Relaxed structures from a DFT study of these cases:
- (dimethylamino)dimethyl(octyl)silane adsorbed on bare Cu(111)
- the reaction SiMe2(nOct)(NMe2) → C12H28NSi* + H* (by C-H scission; SiMe2(nOct)(NMe2) = (dimethylamino)dimethyl(octyl)silane) on bare Cu(111)
- the reaction SiMe2(nOct)(NMe2) → SiMe2(nOct)* + NMe2* (SiMe2(nOct)(NMe2) = (dimethylamino)dimethyl(octyl)silane) on bare Cu(111)

They can include metastable forms and reference structures, such as a clean host or a free molecule. Learned potentials proposed many of the starting structures, and made any amorphous part.

A slab (C12Cu108H29NSi), relaxed in r2SCAN+rVV10 with the first 54 atoms held:
151
Lattice="13.0813 0 0 -6.5407 11.3288 0 0 0 30" pbc="T T F"
Cu 2.907 0 6
Cu 7.267 0 6
Cu 11.628 0 6
Cu 0.727 1.259 6
Cu 5.087 1.259 6
Cu 9.448 1.259 6
Cu -1.454 2.518 6
Cu 2.907 2.518 6
Cu 7.267 2.518 6
Cu 0.727 3.776 6
Cu 5.087 3.776 6
Cu 9.448 3.776 6
Cu -1.454 5.035 6
Cu 2.907 5.035 6
Cu 7.267 5.035 6
Cu -3.634 6.294 6
Cu 0.727 6.294 6
Cu 5.087 6.294 6
Cu -1.454 7.552 6
Cu 2.907 7.552 6
Cu 7.267 7.552 6
Cu -3.634 8.811 6
Cu 0.727 8.811 6
Cu 5.087 8.811 6
Cu -5.814 10.07 6
Cu -1.454 10.07 6
Cu 2.907 10.07 6
Cu 1.454 0 8.056
Cu 5.814 0 8.056
Cu 10.174 0 8.056
Cu -0.727 1.259 8.056
Cu 3.634 1.259 8.056
Cu 7.994 1.259 8.056
Cu 1.454 2.518 8.056
Cu 5.814 2.518 8.056
Cu 10.174 2.518 8.056
Cu -0.727 3.776 8.056
Cu 3.634 3.776 8.056
Cu 7.994 3.776 8.056
Cu -2.907 5.035 8.056
Cu 1.454 5.035 8.056
Cu 5.814 5.035 8.056
Cu -0.727 6.294 8.056
Cu 3.634 6.294 8.056
Cu 7.994 6.294 8.056
Cu -2.907 7.552 8.056
Cu 1.454 7.552 8.056
Cu 5.814 7.552 8.056
Cu -5.087 8.811 8.056
Cu -0.727 8.811 8.056
Cu 3.634 8.811 8.056
Cu -2.907 10.07 8.056
Cu 1.454 10.07 8.056
Cu 5.814 10.07 8.056
Cu 4.355 -0.001 10.094
Cu 8.719 -0.001 10.093
Cu 2.177 1.253 10.099
Cu 6.535 1.252 10.094
Cu 10.896 1.26 10.089
Cu -0.002 2.517 10.092
Cu 4.353 2.515 10.096
Cu 8.72 2.517 10.09
Cu -2.17 3.803 10.141
Cu 2.177 3.776 10.085
Cu 6.538 3.769 10.089
Cu -0.028 5.038 10.133
Cu 4.37 5.048 10.113
Cu 8.73 5.052 10.116
Cu -2.189 6.278 10.144
Cu 2.187 6.29 10.083
Cu 6.546 6.297 10.093
Cu 8.706 7.549 10.116
Cu 0.003 7.551 10.08
Cu 4.36 7.553 10.084
Cu -2.196 8.809 10.091
Cu 2.184 8.815 10.094
Cu 6.546 8.806 10.099
Cu -4.357 10.05 10.117
Cu -0.003 10.07 10.089
Cu 4.369 10.053 10.117
Cu 6.535 11.328 10.09
Cu 9.448 1.249 12.127
Cu 0.721 1.26 12.126
Cu 5.081 1.253 12.129
Cu 2.899 2.51 12.128
Cu 7.257 2.492 12.12
Cu 11.628 2.5 12.114
Cu 0.738 3.767 12.111
Cu 5.07 3.769 12.124
Cu 9.434 3.753 12.112
Cu 2.903 5.033 12.123
Cu 7.241 4.992 12.094
Cu 0.755 6.302 12.095
Cu -1.41 7.595 12.07
Cu 2.892 7.557 12.117
Cu 0.738 8.831 12.12
Cu -5.814 10.096 12.116
Cu -1.45 10.082 12.126
Cu 2.91 10.07 12.136
Cu -3.633 11.318 12.137
Cu 0.728 11.323 12.133
Cu 5.081 11.327 12.133
Cu 5.073 6.291 12.175
Cu 9.409 6.314 12.204
Cu 7.243 7.554 12.193
Cu -3.631 8.798 12.185
Cu 5.085 8.815 12.187
Cu -1.455 5.054 12.346
H 5.786 7.542 13.127
C -3.863 7.141 14.037
H -3.36 8.088 14.297
H 9.155 3.575 14.356
H 8.184 7.251 14.399
H 7.07 4.958 14.458
N -1.456 5.342 14.534
H 0.492 6.179 14.466
H 2.665 2.538 14.642
H 6.987 2.466 14.631
H 4.864 3.781 14.617
H -0.814 7.371 14.563
H 2.612 0.058 14.731
H 0.426 1.285 14.661
H 4.816 1.286 14.729
H -1.619 3.24 14.801
H 0.033 3.868 14.785
C -0.486 6.389 14.918
C -0.989 4.07 15.124
Si -3.114 5.806 15.103
C 8.961 4.233 15.222
C 7.452 4.43 15.351
C 6.71 3.108 15.486
C 5.197 3.244 15.522
C 2.275 0.651 15.595
C 0.759 0.762 15.568
C 4.488 1.899 15.585
C 2.972 2.004 15.559
H -6.265 11.112 15.567
H -0.356 6.431 16.006
H 9.331 3.673 16.092
H -0.982 4.113 16.223
H 7.215 5.081 16.202
H 0.388 1.327 16.429
H 2.626 2.623 16.397
H 7.062 2.579 16.381
H 4.893 3.87 16.37
H 2.596 0.098 16.486
H 4.807 1.355 16.483
C -2.945 6.474 16.851
H -2.456 7.448 16.884
H 9.135 6.6 17.274
H -2.399 5.793 17.51
